Relaxed crystal structures

Mg30FeSnO32 (P4/mmm), relaxed in r2SCAN+U:
{"group": "P4/mmm", "cell": {"a": 8.515, "c": 8.487}, "sites": [["Mg", "1a", 0, 0, 0], ["Mg", "1b", 0, 0, 0.5], ["Mg", "2e", 0, 0.5, 0.5], ["Mg", "2f", 0, 0.5, 0], ["Mg", "4j", 0.25, 0.25, 0], ["Mg", "4k", 0.2455, 0.2455, 0.5], ["Mg", "8s", 0.2492, 0, 0.2492], ["Mg", "8t", 0.2438, 0.5, 0.2457], ["Fe", "1c", 0.5, 0.5, 0], ["Sn", "1d", 0.5, 0.5, 0.5], ["O", "2g", 0, 0, 0.2495], ["O", "2h", 0.5, 0.5, 0.2304], ["O", "4i", 0, 0.5, 0.2479], ["O", "4l", 0.2482, 0, 0], ["O", "4m", 0.2465, 0, 0.5], ["O", "4n", 0.2396, 0.5, 0], ["O", "4o", 0.2297, 0.5, 0.5], ["O", "8r", 0.2506, 0.2506, 0.2503]]}

Mg30ZnNiO32 (P4/mmm), relaxed in r2SCAN+U:
{"group": "P4/mmm", "cell": {"a": 8.41, "c": 8.413}, "sites": [["Mg", "1a", 0, 0, 0], ["Mg", "1b", 0, 0, 0.5], ["Mg", "2e", 0, 0.5, 0.5], ["Mg", "2f", 0, 0.5, 0], ["Mg", "4j", 0.2502, 0.2502, 0], ["Mg", "4k", 0.2506, 0.2506, 0.5], ["Mg", "8s", 0.2502, 0, 0.2501], ["Mg", "8t", 0.2507, 0.5, 0.2505], ["Zn", "1c", 0.5, 0.5, 0], ["Ni", "1d", 0.5, 0.5, 0.5], ["O", "2g", 0, 0, 0.2501], ["O", "2h", 0.5, 0.5, 0.2517], ["O", "4i", 0, 0.5, 0.2503], ["O", "4l", 0.2499, 0, 0], ["O", "4m", 0.2501, 0, 0.5], ["O", "4n", 0.2475, 0.5, 0], ["O", "4o", 0.2487, 0.5, 0.5], ["O", "8r", 0.2504, 0.2504, 0.25]]}

Mg30FeGeO32 (P4/mmm), relaxed in r2SCAN+U:
{"group": "P4/mmm", "cell": {"a": 8.474, "c": 8.449}, "sites": [["Mg", "1a", 0, 0, 0], ["Mg", "1b", 0, 0, 0.5], ["Mg", "2e", 0, 0.5, 0.5], ["Mg", "2f", 0, 0.5, 0], ["Mg", "4j", 0.2502, 0.2502, 0], ["Mg", "4k", 0.2477, 0.2477, 0.5], ["Mg", "8s", 0.2496, 0, 0.2495], ["Mg", "8t", 0.2462, 0.5, 0.2478], ["Fe", "1c", 0.5, 0.5, 0], ["Ge", "1d", 0.5, 0.5, 0.5], ["O", "2g", 0, 0, 0.2499], ["O", "2h", 0.5, 0.5, 0.2371], ["O", "4i", 0, 0.5, 0.2492], ["O", "4l", 0.2486, 0, 0], ["O", "4m", 0.248, 0, 0.5], ["O", "4n", 0.2412, 0.5, 0], ["O", "4o", 0.2366, 0.5, 0.5], ["O", "8r", 0.2508, 0.2508, 0.2504]]}

PbMg30FeO32 (P4/mmm), relaxed in r2SCAN+U:
{"group": "P4/mmm", "cell": {"a": 8.533, "c": 8.502}, "sites": [["Mg", "1a", 0, 0, 0], ["Mg", "1b", 0, 0, 0.5], ["Mg", "2e", 0, 0.5, 0.5], ["Mg", "2f", 0, 0.5, 0], ["Mg", "4j", 0.25, 0.25, 0], ["Mg", "4k", 0.2447, 0.2447, 0.5], ["Mg", "8s", 0.2492, 0, 0.2491], ["Mg", "8t", 0.2429, 0.5, 0.2449], ["Fe", "1c", 0.5, 0.5, 0], ["Pb", "1d", 0.5, 0.5, 0.5], ["O", "2g", 0, 0, 0.2493], ["O", "2h", 0.5, 0.5, 0.2267], ["O", "4i", 0, 0.5, 0.2472], ["O", "4l", 0.2479, 0, 0], ["O", "4m", 0.2458, 0, 0.5], ["O", "4n", 0.2388, 0.5, 0], ["O", "4o", 0.2261, 0.5, 0.5], ["O", "8r", 0.2508, 0.2508, 0.2504]]}

Mg30ZnSnO32 (P4/mmm), relaxed in r2SCAN+U:
{"group": "P4/mmm", "cell": {"a": 8.509, "c": 8.48}, "sites": [["Mg", "1a", 0, 0, 0], ["Mg", "1b", 0, 0, 0.5], ["Mg", "2e", 0, 0.5, 0.5], ["Mg", "2f", 0, 0.5, 0], ["Mg", "4j", 0.2496, 0.2496, 0], ["Mg", "4k", 0.2456, 0.2456, 0.5], ["Mg", "8s", 0.2494, 0, 0.2493], ["Mg", "8t", 0.2448, 0.5, 0.2452], ["Zn", "1c", 0.5, 0.5, 0], ["Sn", "1d", 0.5, 0.5, 0.5], ["O", "2g", 0, 0, 0.2493], ["O", "2h", 0.5, 0.5, 0.2297], ["O", "4i", 0, 0.5, 0.2476], ["O", "4l", 0.2484, 0, 0], ["O", "4m", 0.2465, 0, 0.5], ["O", "4n", 0.2413, 0.5, 0], ["O", "4o", 0.23, 0.5, 0.5], ["O", "8r", 0.2505, 0.2505, 0.2502]]}
